Crystal record: Au2SeCl2 (P-1)

The starting structure is a guess, made by putting other elements into another crystal's structure, and relaxing or resizing it with learned potentials.

Method
The geometry is from r2SCAN (our DFT code, 500 eV cutoff) under symmetry constraints. Single-point runs followed with the hybrid HSE06 (VASP). Values from PBEsol (our DFT code) follow a separate relaxation.

Computing times, on virtual CPUs of a shared AMD EPYC server
Method | k-points | One run
r2SCAN (our DFT code) | 8×4×3 | 1.7 min on 1 CPU
r2SCAN (VASP) | 8×4×3 | not given
PBEsol (our DFT code) | 8×4×3 | 75 s on 1 CPU
TM (VASP) | 8×4×3 | not given
r2SCAN+D3(BJ) (our DFT code) | 8×4×3 | 65 s on 1 CPU
HISS (our DFT code) | 4×2×2 | 88 s on 1 CPU
HSE06 (VASP) | 4×2×2 | not given
One run is the wall time to compute the 10-atom cell from scratch, at fixed geometry with those k-points, plus any analysis of its bands, orbitals and charges, which differs between methods. Semilocal runs correct the energies, forces and stresses of HISS (our DFT code) and HSE06 (VASP) for a coarse k-mesh, and a single run's time leaves them out.

The HSE06 k-mesh is coarse, which can put its gap about 0.05 eV off.

Properties
Property | Method and value
Band gap (eV) | r2SCAN gives 0.27, HSE06 gives 0.49, PBEsol gives 0.17
Formation energy (eV/atom) | r2SCAN gives −0.328, PBEsol gives −0.250
Volume per atom (Å³) | r2SCAN gives 24.51, PBEsol gives 23.60
Bulk modulus (GPa) | PBEsol gives 17
Harmonic-mean electron mass (m_e) | HSE06 gives 0.556
Harmonic-mean hole mass (m_e) | HSE06 gives 0.56

The machine-learned potential SevenNet-l3i5 has no result, as it relaxes the parent to another structure.

Stability
At 0 K, PBEsol finds no imaginary vibration at the zone centre.

Structure
The crystal is triclinic (P-1). Its primitive cell in fractional coordinates:
a, b, c = 3.683, 7.328, 9.446 Å; α, β, γ = 83.86°, 78.94°, 79.3°
Cl 0.0748 0.9655 0.1732
Cl 0.9252 0.0345 0.8268
Cl 0.4079 0.7625 0.5107
Cl 0.5921 0.2375 0.4893
Se 0.404 0.5018 0.8275
Se 0.596 0.4982 0.1725
Au 0.087 0.3627 0.3332
Au 0.913 0.6373 0.6668
Au 0.232 0.7491 0.9929
Au 0.768 0.2509 0.0071

Au has 2 Cl at 2.37 to 2.69 and 2 Se at 2.43 to 2.71 Å.